Relaxed crystal structures

ScAgIn (P-62m), relaxed in r2SCAN:
{"group": "P-62m", "cell": {"a": 7.061, "c": 4.439}, "sites": [["Sc", "3f", 0.4415, 0, 0], ["Ag", "3g", 0.76, 0, 0.5], ["In", "1a", 0, 0, 0], ["In", "2d", "1/3", "2/3", 0.5]]}
